Relaxed structures from a DFT study of these cases:
- the reaction In* + Hacac(g) → In(acac)* + H* (on O) at a top In atom (originally bonded to 5 O) on bare bixbyite In2O3(111)
- a top In atom (originally bonded to 5 O) carrying 1 acac (the surface has 1 H on its O atoms) on bare bixbyite In2O3(111)

They can include metastable forms and reference structures, such as a clean host or a free molecule. Learned potentials proposed many of the starting structures, and made any amorphous part.

A slab (C5H8In48O74), relaxed in r2SCAN+rVV10 with the first 40 atoms held:
135
Lattice="14.3236 0 0 -7.1618 12.4046 0 0 0 27.5" pbc="T T F"
O -0.072 6.263 6
O 1.769 9.211 6
O -1.705 9.331 6
O 3.417 6.011 6.369
O -3.668 6.436 6.37
O 0.243 12.359 6.369
O 10.505 0.03 6.508
O 8.788 2.981 6.468
O 1.933 3.287 6.508
O 5.347 3.3 6.468
O 7.343 6.12 6.468
O 9.039 9.083 6.508
In -0.003 8.268 6.784
In 6.966 1.944 6.857
In 9.152 5.06 6.857
In 5.36 5.396 6.857
In -1.804 5.543 6.966
In 3.259 8.071 6.965
In -1.463 11.191 6.966
In 10.611 2.016 7.104
In 3.6 2.203 7.105
In 1.517 5.307 7.093
In 7.267 8.181 7.105
In -3.327 8.433 7.094
In 1.802 11.065 7.093
In 0.326 2.225 7.333
In -5.4 11.005 7.333
In 5.066 11.575 7.333
O 1.904 0.682 7.372
O 12.775 1.308 7.37
O 6.798 10.41 7.373
O 5.116 0.781 7.595
O 11.085 4.04 7.595
O 5.277 7.579 7.595
O -0.346 4.232 7.854
O 3.665 9.989 7.854
O -3.326 10.585 7.854
O 1.596 7.308 8.069
O -1.633 7.364 8.07
O 0.03 10.133 8.069
O 5.474 5.046 8.947
O 7.221 2.192 8.958
O 8.8 5.147 8.953
O 10.513 1.81 9.233
O 3.467 2.377 9.236
O 7.496 8.204 9.227
O 1.929 4.869 9.349
O -3.901 8.293 9.373
O 1.975 11.653 9.365
O 0.3 1.981 9.462
O -5.6 11.159 9.478
O 5.282 11.686 9.474
In 10.512 3.991 9.738
In 5.338 1.298 9.768
In 12.579 1.362 9.801
In 5.605 7.127 9.751
In 6.852 10.212 9.8
In 2.027 0.85 9.89
In 0.018 4.126 9.98
In 7.159 4.127 9.982
In -3.581 10.331 9.974
In 3.575 10.338 9.965
In 3.809 4.29 10.147
In 1.729 6.91 10.13
In -2.024 7.417 10.132
In 0.302 10.458 10.117
In 8.706 1.143 10.191
In 8.977 6.978 10.176
O 1.881 9.02 10.449
O -1.951 3.398 10.54
O -0.32 6.226 10.541
O -1.566 9.516 10.491
O 5.187 9.041 10.572
O -3.281 12.38 10.599
O 6.812 0.061 10.718
O 10.842 5.882 10.701
O 3.817 6.475 10.68
O 5.539 3.109 10.999
O 8.874 3.214 10.992
O 7.114 6.078 10.974
O 12.757 0.995 11.89
O 7.143 10.508 11.851
O 1.567 1.003 11.957
O 0.3 3.894 12.102
O -3.834 10.078 12.097
O 3.51 10.69 12.089
O 3.26 4.243 12.212
O 9.201 7.487 12.343
O 9.032 0.689 12.353
O 1.584 6.986 12.434
O -1.875 7.559 12.632
In 2.1 9.097 12.586
In -1.75 9.64 12.628
O 0.371 10.263 12.581
In -1.617 3.002 12.734
In -0.269 5.972 12.729
In 7.031 0.093 12.848
In 10.714 6.078 12.828
In 3.677 6.239 12.825
In 5.357 9.585 12.841
In -3.838 12.231 12.833
In 11.059 0.19 12.969
In 8.634 9.466 12.981
In 7.176 12.346 13.047
In 1.899 2.885 13.115
In 8.939 2.872 13.092
In 5.143 3.243 13.121
In 7.352 6.327 13.072
O -2.004 4.944 13.409
O 3.814 8.236 13.443
O 3.702 1.78 13.471
O 6.965 2.153 13.506
O 8.963 4.969 13.481
O 5.535 5.321 13.46
O -1.881 11.56 13.455
O 10.896 2.236 13.586
O 6.926 8.32 13.592
O -5.471 11.343 13.933
O 5.42 11.475 13.919
O 0.055 1.993 14.084
O 0.786 5.171 14.491
O 3.211 3.977 14.878
H -0.054 2.016 15.041
H 0.116 7.675 15.259
C 1.047 5.79 15.579
C 3.234 4.689 15.925
H -0.934 6.459 15.981
C 0.081 6.862 15.996
H 5.301 5.077 16.077
C 2.184 5.534 16.341
C 4.511 4.666 16.714
H 4.778 3.631 16.935
H 0.303 7.28 16.976
H 2.321 6.098 17.252
H 4.454 5.241 17.635

A slab (C5H8In48O74), relaxed in r2SCAN+rVV10 with the first 40 atoms held:
135
Lattice="14.3236 0 0 -7.1618 12.4046 0 0 0 27.5" pbc="T T F"
O -0.072 6.263 6
O 1.769 9.211 6
O -1.705 9.331 6
O 3.417 6.011 6.369
O -3.668 6.436 6.37
O 0.243 12.359 6.369
O 10.505 0.03 6.508
O 8.788 2.981 6.468
O 1.933 3.287 6.508
O 5.347 3.3 6.468
O 7.343 6.12 6.468
O 9.039 9.083 6.508
In -0.003 8.268 6.784
In 6.966 1.944 6.857
In 9.152 5.06 6.857
In 5.36 5.396 6.857
In -1.804 5.543 6.966
In 3.259 8.071 6.965
In -1.463 11.191 6.966
In 10.611 2.016 7.104
In 3.6 2.203 7.105
In 1.517 5.307 7.093
In 7.267 8.181 7.105
In -3.327 8.433 7.094
In 1.802 11.065 7.093
In 0.326 2.225 7.333
In -5.4 11.005 7.333
In 5.066 11.575 7.333
O 1.904 0.682 7.372
O 12.775 1.308 7.37
O 6.798 10.41 7.373
O 5.116 0.781 7.595
O 11.085 4.04 7.595
O 5.277 7.579 7.595
O -0.346 4.232 7.854
O 3.665 9.989 7.854
O -3.326 10.585 7.854
O 1.596 7.308 8.069
O -1.633 7.364 8.07
O 0.03 10.133 8.069
O 8.808 5.145 8.949
O 7.218 2.2 8.958
O 5.451 5.049 8.962
O 10.517 1.818 9.233
O 3.469 2.389 9.247
O 7.491 8.205 9.221
O 1.94 4.858 9.387
O -3.91 8.295 9.364
O 1.971 11.657 9.357
O 0.302 1.989 9.465
O -5.603 11.159 9.473
O 5.282 11.684 9.465
In 10.512 3.994 9.738
In 5.337 1.311 9.776
In 12.575 1.362 9.786
In 5.585 7.113 9.772
In 6.846 10.202 9.784
In 2.034 0.849 9.864
In 0.029 4.122 9.982
In 7.153 4.136 9.986
In -3.587 10.333 9.967
In 3.571 10.338 9.961
In 1.76 6.903 10.137
In -2.041 7.431 10.114
In 0.305 10.459 10.116
In 8.704 1.147 10.186
In 3.813 4.289 10.239
In 8.974 6.978 10.168
O -1.936 3.412 10.55
O -0.327 6.231 10.481
O 1.879 9.008 10.451
O -1.573 9.524 10.479
O 5.179 9.036 10.559
O -3.285 12.376 10.589
O 6.809 0.063 10.714
O 10.851 5.88 10.708
O 3.808 6.455 10.762
O 5.544 3.11 11.02
O 8.875 3.219 10.988
O 7.141 6.09 10.953
O 7.141 10.496 11.833
O 1.537 0.988 11.93
O 12.727 0.988 11.854
O -3.836 10.076 12.092
O 3.497 10.697 12.068
O 0.309 3.942 12.17
O 9.042 0.689 12.335
O 3.264 4.218 12.333
O 9.213 7.494 12.342
O 1.511 6.982 12.474
In -0.321 6.031 12.613
O -1.904 7.573 12.587
In 2.094 9.095 12.587
In -1.746 9.652 12.613
O 0.369 10.267 12.554
In -1.63 3.001 12.727
In 7.039 0.09 12.843
In 10.721 6.077 12.833
In 5.347 9.577 12.827
In -3.831 12.204 12.811
In 11.05 0.188 12.951
In 3.685 6.223 12.983
In 8.63 9.469 12.982
In 7.144 12.321 13.009
In 1.893 2.787 13.077
In 8.946 2.874 13.088
In 7.381 6.345 13.061
In 5.208 3.253 13.179
O 5.604 5.34 13.343
O 3.738 1.739 13.405
O -1.943 4.978 13.444
O 3.805 8.267 13.417
O 7.002 2.128 13.511
O 9.001 4.97 13.474
O -1.873 11.55 13.466
O 10.899 2.247 13.583
O 6.933 8.336 13.588
O -5.479 11.359 13.92
O 5.403 11.465 13.902
O -0.101 1.919 14.037
O 2.702 5.826 14.919
H -0.269 1.861 14.983
O 4.503 3.605 15.319
C 1.89 4.973 15.337
H -0.28 4.827 15.419
H 0.383 6.495 15.446
C 2.139 3.574 15.471
C 3.465 3.027 15.683
C 0.531 5.466 15.78
H 1.345 3.029 15.969
H 2.72 1.063 16.188
H 4.495 1.238 16.199
C 3.551 1.726 16.432
H 0.478 5.461 16.873
H 3.512 1.935 17.506

A slab (C5H8In48O74), relaxed in r2SCAN+rVV10 with the first 40 atoms held:
135
Lattice="14.3236 0 0 -7.1618 12.4046 0 0 0 27.5" pbc="T T F"
O -0.072 6.263 6
O 1.769 9.211 6
O -1.705 9.331 6
O 3.417 6.011 6.369
O -3.668 6.436 6.37
O 0.243 12.359 6.369
O 10.505 0.03 6.508
O 8.788 2.981 6.468
O 1.933 3.287 6.508
O 5.347 3.3 6.468
O 7.343 6.12 6.468
O 9.039 9.083 6.508
In -0.003 8.268 6.784
In 6.966 1.944 6.857
In 9.152 5.06 6.857
In 5.36 5.396 6.857
In -1.804 5.543 6.966
In 3.259 8.071 6.965
In -1.463 11.191 6.966
In 10.611 2.016 7.104
In 3.6 2.203 7.105
In 1.517 5.307 7.093
In 7.267 8.181 7.105
In -3.327 8.433 7.094
In 1.802 11.065 7.093
In 0.326 2.225 7.333
In -5.4 11.005 7.333
In 5.066 11.575 7.333
O 1.904 0.682 7.372
O 12.775 1.308 7.37
O 6.798 10.41 7.373
O 5.116 0.781 7.595
O 11.085 4.04 7.595
O 5.277 7.579 7.595
O -0.346 4.232 7.854
O 3.665 9.989 7.854
O -3.326 10.585 7.854
O 1.596 7.308 8.069
O -1.633 7.364 8.07
O 0.03 10.133 8.069
O 7.219 2.2 8.959
O 5.455 5.046 8.961
O 8.807 5.14 8.951
O 10.526 1.816 9.238
O 3.471 2.387 9.242
O 7.488 8.201 9.223
O 1.938 4.861 9.375
O -3.909 8.29 9.366
O 1.974 11.66 9.354
O 0.305 1.993 9.464
O -5.602 11.141 9.468
O 5.286 11.69 9.473
In 10.514 3.993 9.74
In 2.041 0.828 9.824
In 5.34 1.309 9.781
In 12.586 1.364 9.807
In 5.581 7.113 9.775
In 6.844 10.198 9.792
In 0.019 4.134 9.971
In 7.15 4.129 9.996
In -3.583 10.328 9.969
In 3.572 10.343 9.961
In 1.757 6.908 10.134
In -2.042 7.429 10.117
In 0.305 10.463 10.114
In 8.709 1.148 10.187
In 3.818 4.292 10.219
In 8.973 6.973 10.169
O 1.881 9.019 10.448
O -0.331 6.232 10.487
O -1.569 9.523 10.479
O -1.938 3.41 10.56
O 5.174 9.034 10.562
O -3.279 12.372 10.584
O 6.819 0.065 10.716
O 10.848 5.876 10.715
O 3.802 6.456 10.761
O 5.541 3.1 11.036
O 8.876 3.218 10.991
O 7.137 6.085 10.951
O 7.128 10.491 11.842
O 1.528 0.923 11.875
O 12.762 1.01 11.895
O 0.307 3.95 12.146
O -3.84 10.07 12.092
O 3.508 10.704 12.072
O 9.054 0.694 12.34
O 3.249 4.201 12.287
O 9.203 7.485 12.344
O 1.508 7.002 12.44
In -0.308 6.042 12.63
O -1.907 7.577 12.586
In 2.094 9.108 12.585
In -1.749 9.655 12.613
O 0.368 10.275 12.562
In -1.613 3.02 12.748
In 7.046 0.091 12.845
In 10.72 6.077 12.84
In 5.339 9.571 12.837
In -3.84 12.196 12.823
In 1.89 2.747 12.92
In 11.06 0.198 12.961
In 3.622 6.203 12.984
In 8.623 9.458 12.98
In 7.154 12.313 13.036
In 8.945 2.873 13.089
In 7.358 6.34 13.056
In 5.168 3.227 13.211
O 5.571 5.348 13.343
O 3.656 1.746 13.44
O 3.786 8.266 13.445
O -1.877 11.561 13.448
O 7 2.126 13.514
O -1.929 4.991 13.453
O 8.99 4.971 13.488
O 10.91 2.26 13.582
O 6.923 8.33 13.596
O -5.484 11.339 13.922
O 5.404 11.471 13.917
O 0.083 1.986 14.049
O 2.572 5.663 14.824
H 0.043 1.979 15.012
O 4.497 3.646 15.254
H 7.013 4.419 15.921
H 2.546 8.121 15.928
C 3.033 6.068 15.955
C 4.911 4.448 16.133
H 1.25 7.082 16.528
C 4.149 5.541 16.599
C 2.328 7.251 16.557
C 6.279 4.21 16.708
H 6.39 3.158 16.973
H 4.499 6.055 17.485
H 6.499 4.842 17.567
H 2.641 7.465 17.577
